Relaxed point defects in Ba3SrC6 (Cm)

Each is one defect in a periodic cell, named by the atoms that it adds and removes. Nearby atoms may have rearranged, and its site needn't be the most stable one. Unless it was free, the lattice is the bulk crystal's, which may come from another functional.

N in place of one C atom (Ba15C29NSr5, charge +1), relaxed in r2SCAN+rVV10:
50
Lattice="-10.5633 0 -0.0002 -5.1378 2.1229 -9.172 -5.2817 -10.6146 -0.0001" pbc="T T T"
Ba -15.685 -6.381 -9.169
Ba -15.69 -2.141 -9.162
Ba -10.41 -0.01 -9.164
Ba -10.435 -4.195 -9.125
Ba -5.169 2.058 -9.11
C -16.001 -8.477 -6.971
Sr -13.354 -8.49 -7.015
C -10.708 -6.362 -6.962
Sr -8.066 -6.376 -7.034
C -15.983 -4.259 -6.974
Sr -13.352 -4.249 -7.028
C -10.686 -2.11 -6.953
Sr -8.043 -2.111 -7.03
Sr -13.339 0.007 -7.018
C -5.429 0.019 -6.951
C -17.074 -8.482 -6.188
C -11.798 -6.373 -6.202
C -6.518 -4.257 -6.225
C -11.791 -2.126 -6.214
C -6.515 0.011 -6.186
C -18.121 -8.482 -5.36
C -12.859 -6.376 -5.392
C -7.581 -4.261 -5.421
C -12.856 -2.131 -5.413
C -7.577 0 -5.378
Ba -10.419 -8.49 -4.687
Ba -15.729 -6.337 -4.723
Ba -10.426 -4.251 -4.714
Ba -5.152 -2.127 -4.711
Ba -10.438 -0.037 -4.721
Ba -7.591 -8.505 -2.47
Ba -12.9 -6.36 -2.513
Ba -7.649 -4.241 -2.519
Ba -12.921 -2.141 -2.512
Ba -7.612 -0.039 -2.508
N -15.416 -8.443 -2.395
C -10.12 -6.338 -2.363
C -4.846 -4.278 -2.391
C -10.119 -2.015 -2.38
C -4.825 0.033 -2.376
C -14.511 -8.491 -1.502
C -9.155 -6.376 -1.455
C -3.894 -4.275 -1.467
C -9.175 -2.095 -1.45
C -3.872 -0.002 -1.454
C -13.568 -8.523 -0.605
C -8.173 -6.409 -0.557
C -2.923 -4.284 -0.557
C -8.208 -2.146 -0.538
C -2.902 -0.02 -0.543

N in place of one C atom (Ba15C29NSr5, charge -1), relaxed in r2SCAN+rVV10:
50
Lattice="-10.5633 0 -0.0002 -5.1378 2.1229 -9.172 -5.2817 -10.6146 -0.0001" pbc="T T T"
Ba -10.375 -4.341 -9.103
Ba -15.699 -2.102 -9.122
C -16.572 -8.829 -7.201
Sr -13.05 -8.405 -7.092
C -10.781 -6.427 -6.99
Sr -13.333 -4.174 -7.022
Sr -8.083 -2.16 -7.028
C -5.581 -0.002 -7.007
C -15.606 -8.07 -6.938
C -15.962 -4.2 -6.93
C -10.713 -2.149 -6.913
Sr -8.063 -6.698 -6.772
Sr -13.468 0.207 -6.818
C -6.513 -4.287 -6.212
C -11.821 -2.075 -6.183
C -6.626 -0.028 -6.193
C -11.794 -6.282 -6.143
C -7.574 -4.336 -5.404
C -12.887 -2.041 -5.384
C -7.684 -0.034 -5.381
C -12.81 -6.19 -5.288
N -8.132 -8.56 -5.139
Ba -10.496 0.097 -4.751
Ba -10.433 -4.205 -4.669
Ba -5.194 -2.105 -4.699
Ba -15.649 -6.301 -4.648
Ba -10.583 -8.488 -4.546
Ba -7.652 -8.513 -2.566
Ba -7.66 -4.284 -2.5
Ba -12.963 -2.131 -2.485
Ba -7.713 -0.043 -2.507
C -15.333 -8.451 -2.433
Ba -12.926 -6.378 -2.443
C -4.861 -4.224 -2.391
C -10.159 -2.084 -2.424
C -10.15 -6.323 -2.276
C -4.948 -0.009 -2.241
C -3.916 -4.271 -1.457
C -9.225 -2.159 -1.479
C -14.445 -8.502 -1.442
C -9.152 -6.362 -1.399
C -3.922 -0.016 -1.398
C -2.887 -0.043 -0.565
C -13.54 -8.553 -0.468
C -8.154 -6.378 -0.525
C -2.96 -4.291 -0.537
C -8.293 -2.207 -0.533
Ba -10.611 -8.434 -0.03
Ba -5.376 -2.214 -0.038
Ba -10.527 -0.029 -0.022

N in place of one C atom (Ba15C29NSr5, atomic moments summing to 0.3 μB), relaxed in r2SCAN+rVV10:
50
Lattice="-10.5633 0 -0.0002 -5.1378 2.1229 -9.172 -5.2817 -10.6146 -0.0001" pbc="T T T"
Ba -10.391 -4.238 -9.164
Ba -15.691 -2.12 -9.168
Sr -8.058 -6.404 -7.058
Sr -13.323 -4.254 -7.051
C -16.076 -8.472 -6.96
Sr -13.351 -8.507 -7.024
C -10.694 -6.341 -6.96
C -15.978 -4.258 -6.979
C -10.695 -2.082 -6.968
Sr -8.044 -2.117 -7.044
Sr -13.344 0.006 -7.049
C -5.422 0.003 -6.974
N -17.058 -8.492 -6.153
C -11.789 -6.374 -6.208
C -6.512 -4.269 -6.231
C -11.789 -2.104 -6.216
C -6.503 -0.002 -6.202
C -12.856 -6.404 -5.405
C -7.575 -4.292 -5.422
C -12.853 -2.119 -5.409
C -7.556 -0.006 -5.38
C -18.048 -8.516 -5.349
Ba -10.435 -8.496 -4.725
Ba -15.696 -6.321 -4.679
Ba -10.426 -4.249 -4.716
Ba -5.14 -2.117 -4.714
Ba -10.41 -0.033 -4.671
Ba -12.904 -6.372 -2.503
Ba -7.647 -4.244 -2.521
Ba -12.924 -2.11 -2.503
Ba -7.622 0.003 -2.474
C -15.392 -8.463 -2.413
Ba -7.627 -8.509 -2.432
C -10.093 -6.336 -2.401
C -4.81 -4.238 -2.419
C -10.092 -2.084 -2.406
C -4.799 0.013 -2.448
C -14.458 -8.479 -1.47
C -9.149 -6.357 -1.468
C -3.869 -4.247 -1.481
C -9.158 -2.119 -1.463
C -3.926 -0.005 -1.449
C -13.502 -8.488 -0.543
C -8.191 -6.379 -0.545
C -2.923 -4.248 -0.546
C -8.201 -2.143 -0.538
C -3.018 -0.003 -0.478
Ba -10.546 -8.458 -0.033
Ba -5.271 -2.172 -0.036
Ba -10.554 -0.008 -0.027
